Relaxed structures from a DFT study of one H2O molecule in amorphous Sc2O3

They can include metastable forms, forms that only their symmetry keeps from distorting, and reference structures, such as a clean host or a free molecule. Many lattices were held, and may come from another functional. Learned potentials proposed many of the starting structures, and made any amorphous part.

A cell of the film with one added H2O (2 H, 64 O and 42 Sc atoms), relaxed in r2SCAN+rVV10:
108
Lattice="10.9711 0.2395 -0.0408 0.2362 10.6933 0.0107 -0.0471 0.0091 10.8059" pbc="T T T"
O 4.047 7 0.245
Sc 2.379 2.547 0.293
O 7.081 4.137 0.445
O 7.441 7.453 0.466
O 3.793 4.288 0.581
Sc 0.339 5.467 0.722
Sc 8.345 2.458 0.95
Sc 5.549 8.174 0.919
Sc 0.604 10.645 1.055
O 4.011 1.719 1.236
Sc 8.239 5.653 1.21
O 6.668 1.415 1.291
O 1.102 3.788 1.434
Sc 9.138 8.583 1.382
O 2.292 9.384 1.445
Sc 5.396 3.209 1.539
O 1.712 6.731 1.553
O 5.204 10.004 1.726
O 9.747 1.319 1.839
O 9.939 6.711 1.888
Sc 3.731 5.955 2.027
O 9.287 4.031 2.116
O 1.497 1.22 2.283
O 10.727 9.477 2.361
Sc 3.415 10.7 2.51
H 2.143 3.675 2.687
O 5.216 7.329 2.748
O 7.906 9.419 2.68
Sc 10.85 2.881 2.83
O 4.837 4.539 3.01
Sc 6.137 0.455 3.125
H 2.169 2.215 3.112
Sc 1.442 8.137 3.076
O 7.719 6.201 3.166
O 6.242 2.574 3.512
O 2.447 3.15 3.494
Sc 9.623 10.797 3.645
Sc 9.637 5.723 3.821
O 2.84 6.573 3.822
Sc 7.011 8.022 3.848
O 4.213 0.897 4.034
O 2.88 9.337 4.031
Sc 6.504 4.85 4.162
O 10.255 1.821 4.449
O 0.125 4.201 4.374
O 0.267 6.963 4.364
O 7.597 0.459 4.593
Sc 4.258 7.779 4.617
Sc 4.278 2.896 4.657
O 5.708 9.3 4.713
O 8.349 4.184 4.829
Sc 1.662 5.391 4.947
O 10.542 9.992 5.222
Sc 7.456 2.345 5.36
O 5.964 6.419 5.411
O 8.197 8.304 5.456
O 3.349 4.532 5.736
Sc 3.589 10.516 5.739
O 5.834 3.664 5.765
Sc 10.221 8.135 5.774
Sc 9.963 3.929 6.112
O 9.595 6.103 6.079
Sc 10.874 0.959 6.253
O 3.485 1.941 6.348
Sc 6.92 9.943 6.334
O 3.498 8.253 6.4
O 6.563 1.294 6.842
O 8.963 2.261 6.792
Sc 7.712 6.712 6.81
O 1.942 10.652 6.881
O 0.622 2.584 6.978
Sc 5.081 5.094 7.008
O 1.322 5.519 6.986
O 4.971 10.327 7.222
Sc 2.403 3.486 7.254
Sc 2.214 7.347 7.611
O 0.274 7.984 7.566
O 6.532 8.143 7.606
Sc 4.832 1.664 7.939
O 6.931 5.197 7.937
O 8.323 10.02 7.952
O 9.84 4.402 8.119
O 3.992 6.438 8.236
Sc 4.705 8.59 8.208
O 10.485 0.671 8.279
Sc 7.993 1.27 8.324
O 4.196 3.762 8.323
Sc 10.631 6.223 8.318
O 8.961 7.387 8.438
Sc 10.185 9.475 8.808
Sc 10.843 2.708 8.906
Sc 1.997 10.653 8.908
O 2.838 8.793 8.999
O 1.725 3.643 9.335
Sc 8.15 4.434 9.304
O 6.261 1.533 9.402
Sc 7.558 8.543 9.386
O 3.491 0.974 9.451
Sc 3.274 5.144 9.657
O 1.306 6.347 9.714
O 8.908 2.555 9.797
O 5.696 9.276 9.96
O 0.686 9.379 10.204
O 0.887 1.327 10.365
O 9.517 5.496 10.38
O 8.987 9.541 10.468
Sc 5.16 0.537 10.753
Sc 2.143 8.008 10.772

A cell of the film with one added H2O (2 H, 64 O and 42 Sc atoms), relaxed in r2SCAN+rVV10:
108
Lattice="10.9711 0.2395 -0.0408 0.2362 10.6933 0.0107 -0.0471 0.0091 10.8059" pbc="T T T"
O 3.999 6.956 0.288
Sc 2.288 2.608 0.47
O 6.975 4.068 0.543
O 7.418 7.48 0.45
O 3.723 4.27 0.599
Sc 0.259 5.464 0.689
Sc 5.504 8.131 0.902
Sc 8.29 2.467 0.988
Sc 0.541 10.63 1.029
Sc 8.142 5.638 1.101
O 3.967 1.692 1.243
O 6.63 1.387 1.346
Sc 9.114 8.583 1.361
O 2.25 9.404 1.431
O 0.927 3.772 1.452
Sc 5.356 3.183 1.569
O 1.66 6.722 1.581
O 5.178 9.962 1.72
O 9.862 6.701 1.821
O 9.702 1.334 1.949
Sc 3.645 5.901 2.067
O 9.21 4.049 2.168
O 1.427 1.245 2.26
O 10.693 9.482 2.326
Sc 3.417 10.721 2.47
O 5.184 7.262 2.748
O 7.907 9.435 2.687
Sc 10.772 2.937 2.84
Sc 6.142 0.402 3.147
O 4.684 4.417 3.08
O 7.64 6.189 3.089
Sc 1.41 8.172 3.064
H 1.511 1.225 3.641
O 6.341 2.614 3.575
Sc 9.545 5.684 3.721
Sc 9.534 10.812 3.666
Sc 7.007 8 3.819
O 2.811 6.572 3.895
O 4.279 0.882 3.991
O 2.89 9.346 4.004
Sc 6.435 4.879 4.164
O 11.008 4.402 4.299
O 0.171 6.959 4.252
O 7.552 0.415 4.637
Sc 4.249 7.818 4.592
O 1.594 1.31 4.696
O 9.747 1.968 4.738
Sc 4.364 2.807 4.667
O 5.734 9.287 4.667
H 1.885 2.244 4.886
O 8.275 4.405 4.932
Sc 1.528 5.421 4.922
O 2.674 3.824 5.114
O 10.701 10.014 5.083
Sc 7.558 2.379 5.362
O 5.966 6.446 5.436
O 8.276 8.258 5.386
Sc 10.285 8.175 5.7
Sc 3.558 10.552 5.733
O 5.724 3.751 5.805
Sc 0.113 0.686 6.212
Sc 9.929 3.95 6.169
O 9.795 6.126 6.22
Sc 6.939 9.965 6.32
O 3.601 1.882 6.421
O 3.554 8.305 6.397
O 6.636 1.284 6.817
Sc 7.836 6.756 6.783
O 0.605 2.56 6.958
O 1.622 5.523 6.961
O 2.016 10.584 7.046
O 8.533 2.888 7.222
Sc 2.423 3.426 7.163
Sc 5.298 5.203 7.168
O 5.036 10.325 7.178
O 0.379 8.028 7.475
Sc 2.316 7.393 7.607
O 6.591 8.12 7.592
Sc 4.927 1.647 7.943
O 8.323 10.01 7.922
O 7.054 5.332 8.015
O 10.326 0.746 8.124
O 4.212 3.818 8.226
O 10.154 4.444 8.206
Sc 10.716 6.311 8.234
Sc 4.778 8.624 8.198
O 4.077 6.467 8.264
Sc 8.048 1.274 8.371
O 9.079 7.486 8.43
Sc 10.208 9.495 8.733
Sc 10.943 2.656 8.924
Sc 2.159 10.614 9.016
Sc 8.341 4.257 9.087
O 2.937 8.747 9.073
O 1.805 3.556 9.348
O 3.648 0.884 9.427
O 6.351 1.539 9.443
Sc 7.596 8.549 9.379
Sc 3.251 5.091 9.624
O 1.307 6.324 9.712
O 9.034 2.496 9.915
O 5.738 9.265 9.961
O 0.705 9.382 10.142
O 0.961 1.269 10.361
O 9.426 5.434 10.369
O 9.029 9.572 10.448
Sc 5.2 0.514 10.765
Sc 2.123 7.971 10.787

A cell of the film with one added H2O (2 H, 64 O and 42 Sc atoms), relaxed in r2SCAN+rVV10:
108
Lattice="11.0257 -0.1217 -0.1892 -0.119 10.6188 0.1694 -0.1896 0.1707 10.7749" pbc="T T T"
Sc 10.071 2.676 0.031
O 9.71 8.738 -0.006
O 5.439 1.646 0.097
O 3.151 2.898 0.077
O 4.47 5.351 0.292
Sc 3.477 0.838 0.479
Sc 2.757 6.645 0.534
O 7.411 6.664 0.611
O 1.426 8.212 0.783
Sc 5.544 8.952 0.846
O 9.442 4.393 0.948
Sc 8.812 10.527 1.014
O 6.618 3.958 1.053
O 0.065 0.155 1.421
O 8.36 1.759 1.437
O 0.603 3.072 1.487
O 4.274 7.576 1.452
O 10.411 6.721 1.778
Sc 6.236 1.682 1.938
Sc 5.678 6.055 1.89
Sc 2.782 3.428 2.011
O 2.613 1.239 2.2
O 2.149 5.433 2.17
O 5.31 10.433 2.237
Sc 0.255 8.767 2.255
Sc 8.231 3.717 2.409
Sc 8.431 7.217 2.423
Sc 0.111 4.883 2.525
O 9.123 9.195 2.547
O 6.518 7.994 2.582
O 4.617 2.709 2.824
Sc 0.645 1.432 2.903
O 7.443 5.412 3.37
O 9.874 3.693 3.617
O 4.638 5.468 3.576
O 7.23 2.52 3.818
O 1.768 3.102 3.783
O 1.366 8.161 3.798
Sc 2.615 6.381 3.912
Sc 5.524 9.159 3.921
O 10.033 0.846 4.192
Sc 5.706 3.817 4.196
Sc 3.329 1.573 4.297
O 9.135 7.385 4.312
O 1.67 0.279 4.397
O 0.76 5.592 4.462
Sc 8.958 9.646 4.469
O 3.99 7.881 4.55
O 7.059 10.155 4.89
Sc 9.089 2.486 5.027
O 4.32 10.525 4.971
Sc 0.041 7.328 5.268
Sc 2.586 9.251 5.323
Sc 8.082 6.044 5.395
O 4.913 2.477 5.489
Sc 1.151 3.897 5.614
Sc 4.986 6.353 5.553
O 6.648 7.485 5.65
O 10.543 9.217 5.693
Sc 6.169 0.892 5.82
O 3.17 5.069 5.857
O 6.21 4.77 5.995
Sc 0.615 0.602 6.141
O 2.372 2.295 6.1
O 10.729 2.397 6.256
O 1.77 7.591 6.29
O 8.77 4.369 6.455
O 7.874 1.852 6.728
O 9.894 6.695 6.715
Sc 3.906 3.328 7.058
O 2.143 10.138 7.167
O 4.544 7.13 7.31
Sc 6.182 8.533 7.378
H 2.231 1.989 7.472
O 0.965 4.909 7.526
Sc 2.499 6.278 7.498
Sc 10.015 8.611 7.533
Sc 7.073 3.697 7.587
O 5.628 10.423 7.581
O 10.563 0.101 7.751
Sc 10.009 5.039 7.935
Sc 9.615 1.851 8.006
O 8.087 8.756 7.967
O 5.452 2.55 8.304
O 2.485 2.219 8.441
O 3.553 4.7 8.605
H 2.202 1.41 9.045
Sc 2.432 9.359 8.971
O 8.498 3.605 9.076
O 6.244 5.022 9.056
O 0.409 8.604 9.12
Sc 4.797 6.471 9.241
Sc 5.796 0.613 9.257
O -0.121 3.237 9.254
O 2.935 7.4 9.322
O 9.118 6.412 9.37
O 5.894 8.097 9.38
Sc 1.689 4.01 9.462
O 1.863 0.382 9.928
O 9.454 1.04 9.916
Sc 7.841 8.209 9.884
Sc 4.905 3.715 10.189
O 4.156 10.142 10.188
Sc -0.139 10.398 10.183
O 0.969 5.709 10.335
Sc 7.776 5.117 10.39
Sc 10.734 7.121 10.454
O 6.984 10.091 10.698

A cell of the film with one added H2O (2 H, 64 O and 42 Sc atoms), relaxed in r2SCAN+rVV10:
108
Lattice="11.0257 -0.1217 -0.1892 -0.119 10.6188 0.1694 -0.1896 0.1707 10.7749" pbc="T T T"
Sc 10.06 2.704 0.03
O 9.764 8.727 0.018
O 5.376 1.621 0.076
O 4.418 5.249 0.281
Sc 3.41 0.738 0.466
Sc 2.724 6.501 0.488
O 7.344 6.742 0.567
O 1.426 8.08 0.814
Sc 5.78 8.894 0.829
Sc 8.905 -0.051 0.877
O 9.426 4.432 0.942
O 6.616 4.004 1.061
O 4.33 7.52 1.204
O 8.401 1.867 1.333
O 0.046 0.133 1.498
O 0.529 3.082 1.638
Sc 6.313 1.752 1.848
O 10.35 6.704 1.76
H 3.654 8.661 1.771
Sc 2.67 3.383 1.923
Sc 5.655 5.967 1.86
O 2.489 1.307 2.184
O 2.119 5.403 2.195
Sc 0.14 8.731 2.201
O 3.431 9.596 2.174
O 5.987 10.424 2.245
Sc 8.241 3.75 2.421
Sc 8.367 7.205 2.41
O 8.998 9.167 2.514
Sc 0.065 4.945 2.568
O 6.409 7.853 2.634
O 4.596 2.686 2.7
H 2.611 9.421 2.676
Sc 0.553 1.447 3.028
O 7.426 5.405 3.376
O 4.619 5.442 3.564
O 9.831 3.773 3.673
O 7.196 2.522 3.785
O 1.375 8.286 3.751
O 9.796 0.891 3.939
Sc 5.517 9.204 3.863
O 1.885 3.064 3.974
Sc 2.623 6.337 3.961
Sc 3.378 1.508 4.076
Sc 5.627 3.751 4.161
O 9.176 7.386 4.247
O 0.742 5.632 4.479
Sc 8.927 9.675 4.469
O 3.995 7.86 4.558
O 1.692 0.443 4.652
O 4.318 10.499 4.896
Sc 9.065 2.45 5.001
O 6.996 9.974 5.104
Sc 0.047 7.415 5.231
Sc 8.211 6.031 5.34
O 4.743 2.376 5.37
Sc 2.603 9.27 5.371
Sc 5.021 6.333 5.544
O 10.521 9.266 5.632
Sc 1.164 3.938 5.708
O 6.751 7.286 5.748
Sc 6.104 0.865 5.84
O 3.118 5.152 5.816
O 5.921 4.552 6.088
O 10.707 2.395 6.196
O 1.75 7.647 6.282
O 8.684 4.392 6.487
Sc 1.107 0.88 6.595
O 7.846 1.841 6.719
O 9.886 6.729 6.672
O 2.274 2.581 6.927
Sc 4.038 3.492 6.95
O 4.554 7.132 7.292
Sc 6.276 8.556 7.292
O 2.374 10.101 7.268
O 0.903 5.041 7.531
Sc 2.503 6.342 7.488
Sc 10.099 8.691 7.467
Sc 7.059 3.676 7.619
O 5.577 10.406 7.582
O 10.689 0.151 7.789
Sc 9.964 5.096 7.914
O 8.177 8.855 7.919
Sc 9.601 1.824 7.998
O 5.407 2.519 8.273
O 3.532 4.687 8.566
O 8.509 3.619 9.107
O 6.213 4.991 9.069
O 0.434 8.595 9.121
Sc 2.51 9.338 9.088
Sc 5.776 0.586 9.248
O -0.105 3.158 9.205
Sc 4.825 6.502 9.237
Sc 1.666 3.975 9.289
O 2.934 7.342 9.317
O 5.989 8.081 9.271
O 9.098 6.426 9.353
Sc 7.924 8.236 9.799
O 1.886 0.327 9.932
O 9.475 1.041 9.929
Sc 4.826 3.68 10.141
Sc -0.112 10.417 10.197
O 0.943 5.608 10.303
O 4.225 10.062 10.257
Sc 7.748 5.135 10.394
Sc 10.751 7.102 10.415
O 7.058 10.091 10.575
O 2.853 3.01 10.721

A cell of the film with one added H2O (2 H, 64 O and 42 Sc atoms), relaxed in r2SCAN+rVV10:
108
Lattice="11.0257 -0.1217 -0.1892 -0.119 10.6188 0.1694 -0.1896 0.1707 10.7749" pbc="T T T"
O 5.408 1.64 0.013
Sc 10.111 2.725 0.015
O 9.763 8.727 0.018
O 7.24 9.821 0.132
O 4.467 5.336 0.267
Sc 3.428 0.859 0.353
Sc 2.77 6.594 0.533
O 7.391 6.646 0.603
O 1.449 8.174 0.769
O 9.435 4.415 0.917
Sc 5.545 8.986 0.913
O 6.606 3.958 0.986
Sc 8.898 10.53 1.176
O 8.348 1.806 1.348
O 0.144 0.066 1.539
O 4.268 7.547 1.462
O 0.565 3.047 1.626
O 10.41 6.693 1.747
Sc 6.256 1.687 1.834
Sc 5.662 6.043 1.884
Sc 2.682 3.394 1.956
O 2.576 1.184 2.135
O 2.118 5.394 2.168
Sc 0.259 8.705 2.261
O 5.344 10.45 2.307
Sc 8.19 3.731 2.352
Sc 8.416 7.188 2.408
Sc 0.055 4.926 2.555
O 6.506 7.95 2.616
O 9.134 9.106 2.576
O 4.589 2.724 2.658
Sc 0.625 1.39 3.022
O 7.38 5.392 3.358
O 9.791 3.784 3.608
O 4.612 5.451 3.57
O 7.157 2.502 3.682
O 9.827 0.844 3.843
O 1.378 8.189 3.828
O 1.924 3.016 3.94
Sc 2.618 6.356 3.911
Sc 5.535 9.116 3.947
Sc 3.437 1.434 4.015
Sc 5.634 3.761 4.125
O 9.181 7.309 4.274
O 0.754 5.595 4.479
Sc 8.967 9.641 4.487
O 1.702 0.438 4.646
O 3.981 7.849 4.583
Sc 9.066 2.402 4.872
O 4.307 10.45 4.926
O 7.037 10.057 5.005
O 4.737 2.383 5.331
Sc 8.13 6.027 5.343
Sc 0.043 7.355 5.3
Sc 2.577 9.25 5.359
Sc 4.981 6.316 5.548
Sc 1.185 3.925 5.695
O 6.687 7.372 5.699
O 10.528 9.252 5.675
Sc 6.095 0.874 5.804
O 3.118 5.147 5.826
O 5.967 4.585 6.044
O 10.692 2.377 6.132
O 7.799 1.975 6.437
O 1.73 7.662 6.356
O 8.701 4.458 6.515
Sc 1.106 0.866 6.606
O 9.842 6.785 6.73
O 2.26 2.582 6.938
Sc 4.023 3.475 6.935
O 4.547 7.127 7.303
Sc 6.197 8.522 7.346
O 2.371 10.112 7.252
O 0.893 5.048 7.505
Sc 2.496 6.343 7.512
Sc 10.065 8.711 7.516
O 5.518 10.366 7.531
Sc 7.071 3.659 7.556
O 10.636 0.177 7.809
Sc 9.603 1.897 7.906
Sc 9.964 5.144 7.924
O 8.114 8.954 8.009
O 5.395 2.508 8.217
H 7.885 10.376 8.347
O 7.833 0.706 8.582
O 3.541 4.69 8.563
O 6.227 4.988 9.024
O 8.517 3.579 9.074
O 0.442 8.611 9.111
Sc 2.519 9.356 9.064
Sc 5.789 0.626 9.181
O -0.093 3.169 9.18
Sc 4.826 6.482 9.233
Sc 1.671 4.009 9.293
O 2.961 7.369 9.346
O 5.948 8.094 9.324
H 8.444 0.725 9.422
O 9.089 6.449 9.375
O 1.895 0.409 9.839
Sc 7.859 8.225 9.956
O 9.616 1.032 10.09
Sc 4.871 3.72 10.149
O 4.173 10.096 10.239
Sc -0.041 10.384 10.25
O 0.959 5.641 10.285
Sc 7.756 5.103 10.357
Sc 10.757 7.118 10.422
O 2.883 3.066 10.728

A cell of the film (63 O and 42 Sc atoms), relaxed in r2SCAN+rVV10:
105
Lattice="11.0257 -0.1217 -0.1892 -0.119 10.6188 0.1694 -0.1896 0.1707 10.7749" pbc="T T T"
O 9.732 8.74 -0.006
O 5.39 1.629 0.066
Sc 10.12 2.638 0.054
Sc 3.375 0.873 0.346
O 4.474 5.339 0.276
Sc 2.769 6.599 0.54
O 7.407 6.655 0.58
O 1.451 8.196 0.746
O 9.45 4.366 0.926
Sc 5.543 8.968 0.934
O 6.617 3.954 1.014
Sc 8.815 10.534 1.018
O 0.062 0.182 1.434
O 8.346 1.782 1.376
O 4.269 7.552 1.461
O 0.584 3.057 1.655
O 10.413 6.724 1.727
Sc 6.25 1.675 1.876
Sc 5.681 6.026 1.886
Sc 2.7 3.398 1.997
O 2.583 1.162 2.155
O 2.126 5.395 2.174
Sc 0.247 8.771 2.198
O 5.426 10.422 2.342
Sc 8.207 3.712 2.388
Sc 8.432 7.237 2.364
Sc 0.057 4.937 2.54
O 9.108 9.185 2.524
O 6.512 7.952 2.587
O 4.603 2.701 2.704
Sc 0.619 1.413 3.022
O 7.386 5.396 3.348
O 9.807 3.789 3.629
O 4.612 5.437 3.57
O 7.191 2.507 3.781
O 1.356 8.213 3.774
Sc 2.605 6.372 3.905
O 9.883 0.924 3.953
O 1.941 3.002 3.955
Sc 5.58 9.082 3.994
Sc 3.452 1.417 4.055
Sc 5.639 3.759 4.158
O 9.16 7.353 4.231
O 0.756 5.594 4.465
Sc 8.993 9.716 4.452
O 1.717 0.419 4.636
O 3.97 7.842 4.565
Sc 9.09 2.488 4.988
O 7.073 10.072 5.029
O 4.341 10.426 4.968
Sc 0.029 7.37 5.234
Sc 8.114 6.068 5.299
O 4.774 2.362 5.367
Sc 2.577 9.237 5.355
Sc 4.953 6.309 5.553
O 6.634 7.407 5.62
O 10.536 9.24 5.633
Sc 1.217 3.931 5.708
Sc 6.148 0.874 5.841
O 3.107 5.13 5.841
O 5.938 4.584 6.078
O 10.72 2.44 6.209
O 1.727 7.622 6.3
O 8.656 4.427 6.415
Sc 1.105 0.865 6.58
O 7.87 1.863 6.706
O 9.827 6.749 6.662
O 2.299 2.547 6.887
Sc 4.043 3.46 6.967
O 4.537 7.124 7.3
Sc 6.223 8.537 7.334
O 2.356 10.084 7.254
Sc 2.486 6.34 7.51
Sc 10.041 8.695 7.466
Sc 7.075 3.673 7.591
O 0.886 5.03 7.553
O 5.63 10.409 7.597
O 10.648 0.148 7.752
Sc 9.931 5.131 7.86
Sc 9.62 1.854 7.991
O 8.118 8.808 7.955
O 5.431 2.512 8.28
O 3.541 4.68 8.578
O 8.583 3.637 9.024
O 6.247 4.985 9.054
O 0.407 8.604 9.088
Sc 2.466 9.346 9.081
Sc 4.821 6.471 9.226
Sc 5.787 0.569 9.27
O -0.02 3.058 9.292
O 2.947 7.362 9.344
O 5.93 8.083 9.311
Sc 1.663 4.037 9.353
O 9.11 6.428 9.35
O 1.844 0.397 9.842
O 9.41 1.027 9.894
Sc 7.856 8.225 9.863
Sc 4.887 3.713 10.177
O 4.147 10.108 10.247
Sc -0.132 10.43 10.161
O 0.962 5.652 10.336
Sc 7.794 5.107 10.373
Sc 10.757 7.129 10.397
O 6.967 10.067 10.723
O 2.89 3.077 10.764

A cell of the film with one added H2O (2 H, 64 O and 42 Sc atoms), relaxed in r2SCAN+rVV10:
108
Lattice="10.5158 -0.1217 0.1076 -0.1169 10.9797 0.0817 0.1047 0.0824 10.8449" pbc="T T T"
Sc 3.951 5.877 0.094
Sc 0.834 6.747 0.271
O 4.982 7.835 0.308
O 3.881 1.417 0.416
O 6.096 10.671 0.817
O 7.825 8.094 0.907
O 3.474 9.961 0.937
Sc 10.197 1.389 1.008
O 8.15 5.386 1.212
Sc 6.706 3.793 1.288
Sc 2.579 2.777 1.424
O 5.578 5.533 1.433
O 2.575 6.881 1.355
O 10.431 8.311 1.413
O 8.861 10.669 1.43
O 1.202 0.259 1.756
O 8.381 2.564 1.786
Sc 9.701 4.219 1.88
Sc 4.751 0.523 2.032
Sc 3.821 8.412 2.082
O 0.593 2.923 2.183
O 0.167 6.032 2.155
Sc 7.175 9.598 2.224
Sc 8.897 7.008 2.325
O 5.833 2.462 2.538
O 3.263 4.36 2.524
Sc 10.332 9.842 2.778
O 3.298 1.651 3.031
O 5.741 8.391 3.047
Sc 1.997 5.823 3.245
Sc 5.47 6.376 3.31
O 3.817 10.066 3.407
O 6.501 -0.001 3.466
Sc 7.646 1.673 3.534
O 8.681 8.757 3.516
Sc 4.371 3.222 3.784
O 7.458 6.361 3.814
O 3.48 7.2 3.839
O 9.479 0.796 4.026
O 9.24 4.194 4.013
Sc 2.5 0.201 4.23
Sc 0.19 2.718 4.177
O 0.926 9.745 4.434
O 5.377 4.827 4.57
O 1.45 4.266 4.651
O 0.939 6.857 4.73
Sc 5.294 9.782 4.85
Sc 7.453 4.776 5.144
O 7.098 2.711 5.165
Sc 8.09 7.839 5.22
O 1.269 1.4 5.288
Sc 2.228 8.249 5.282
O 3.831 2.777 5.633
Sc 10.489 5.203 5.65
O 3.391 10.073 5.891
Sc 9.988 10.708 5.866
O 6.348 8.376 5.979
O 9.931 3.155 6.227
O 8.754 6.177 6.15
O 5.995 0.044 6.364
Sc 4.488 4.544 6.516
H 9.028 3.12 6.74
O 9.008 8.931 6.675
Sc 2.258 2.409 6.826
O 3.865 6.584 6.78
Sc 6.856 1.814 6.916
O 6.366 5.456 6.878
O 8.606 0.583 7.003
H 10.514 2.95 7.107
O 1.523 8.074 7.134
O 0.578 10.906 7.411
Sc 5.586 7.255 7.635
O 2.736 4.262 7.663
O 0.162 5.516 7.71
Sc 7.33 9.779 7.703
Sc 4.183 10.778 7.653
O 5.429 3.166 7.772
Sc 2.129 6.269 7.766
O 8.138 3.189 7.871
Sc 9.229 7.001 8.078
O 0.552 2.771 8.186
O 3.269 1.478 8.258
O 5.297 9.166 8.333
Sc 1.218 9.432 8.529
Sc 9.948 0.838 8.642
Sc 6.71 4.461 8.611
O 7.5 7.883 8.757
O 5.858 0.72 9.032
Sc 9.571 3.969 9.17
O 8.309 5.536 9.349
O 2.999 9.968 9.271
O 5.496 5.966 9.402
Sc 4.629 2.369 9.518
Sc 1.847 3.917 9.545
O 8.241 10.519 9.47
O 10.438 7.882 9.585
O 2.349 6.203 9.707
O 0.352 10.73 10.031
O 9.214 2.048 10.158
Sc 4.923 9.688 10.286
Sc 7.376 1.06 10.39
O 6.493 3.085 10.35
O 3.562 3.957 10.57
O 0.267 4.749 10.638
Sc 7.003 6.779 10.634
O 1.505 2.203 10.675
Sc 9.375 9.297 10.721
Sc 2.34 0.256 10.755

A cell of the film with one added H2O (2 H, 64 O and 42 Sc atoms), relaxed in r2SCAN+rVV10:
108
Lattice="10.5158 -0.1217 0.1076 -0.1169 10.9797 0.0817 0.1047 0.0824 10.8449" pbc="T T T"
Sc 0.835 6.801 0.249
O 5.008 7.866 0.266
O 3.859 1.434 0.395
O 6.054 10.681 0.746
O 7.86 8.11 0.896
O 3.434 9.956 0.907
Sc 10.173 1.439 0.967
Sc 6.746 3.821 1.226
O 8.185 5.451 1.285
O 2.61 6.886 1.341
O 8.813 10.754 1.344
O 5.57 5.527 1.395
O 10.423 8.353 1.436
Sc 2.602 2.757 1.484
Sc 9.785 4.276 1.663
O 1.177 0.32 1.8
O 8.455 2.651 1.795
Sc 4.751 0.524 1.994
Sc 3.891 8.415 2.048
Sc 7.128 9.597 2.147
O 0.618 2.99 2.229
O 0.252 5.991 2.169
O 5.856 2.465 2.401
Sc 8.98 7.071 2.432
O 3.215 4.273 2.748
Sc 10.205 9.955 2.742
O 5.783 8.363 3
O 3.347 1.601 3.076
Sc 2.166 5.871 3.114
Sc 5.576 6.352 3.291
O 6.463 0.049 3.38
O 3.871 10.028 3.37
Sc 7.611 1.696 3.466
O 8.499 8.948 3.491
O 3.604 7.185 3.77
Sc 4.529 3.123 3.88
O 7.518 6.305 3.88
O 9.415 0.775 4.006
Sc 2.45 0.047 4.121
Sc 0.132 2.585 4.148
O 10.109 7.393 4.324
H 0.071 8.445 4.313
O 9.238 3.993 4.441
O 0.804 9.649 4.359
O 5.349 4.853 4.591
H 0.428 6.964 4.551
Sc 5.376 9.826 4.822
O 6.836 2.685 5.03
O 1.482 6.304 5.047
O 1.231 1.19 5.214
Sc 8.148 7.821 5.218
Sc 7.42 4.741 5.293
O 1.082 3.698 5.471
Sc 2.736 7.984 5.535
O 3.76 2.828 5.65
Sc 10.402 5.053 5.837
O 3.454 9.96 5.861
Sc 10 10.664 5.861
O 6.36 8.403 5.968
O 6.02 0.102 6.331
O 8.696 6.172 6.298
Sc 4.428 4.532 6.539
Sc 2.051 2.447 6.741
O 8.993 8.955 6.703
Sc 6.936 1.892 6.842
O 3.815 6.72 6.751
O 6.263 5.513 6.886
O 8.643 0.659 6.968
O 1.482 8.065 7.098
O 0.586 10.9 7.407
O 8.173 3.454 7.543
Sc 4.179 10.876 7.615
O 5.463 3.166 7.734
O 2.774 4.31 7.747
Sc 5.614 7.313 7.652
Sc 7.317 9.825 7.666
O 0.127 5.507 7.782
Sc 2.052 6.249 7.766
Sc 9.178 7.016 8.128
O 0.531 2.773 8.196
O 3.237 1.538 8.259
O 5.282 9.228 8.286
Sc 1.224 9.428 8.508
Sc 9.983 0.87 8.607
Sc 6.713 4.5 8.577
O 7.46 7.909 8.769
O 5.821 0.742 9.008
Sc 9.545 3.925 8.973
O 2.993 10.008 9.227
O 8.286 5.539 9.399
O 5.489 5.994 9.374
O 8.238 10.535 9.422
Sc 4.599 2.404 9.477
Sc 1.813 3.87 9.547
O 10.439 7.902 9.6
O 2.344 6.317 9.695
O 0.354 10.753 10.027
O 9.162 2.088 10.091
Sc 4.891 9.72 10.233
Sc 7.35 1.051 10.338
O 6.511 3.11 10.288
O 3.515 3.999 10.645
O 0.254 4.788 10.581
Sc 2.331 0.275 10.735
O 1.483 2.222 10.722
Sc 7.017 6.8 10.66
Sc 9.364 9.325 10.695
Sc 4.069 5.997 10.849
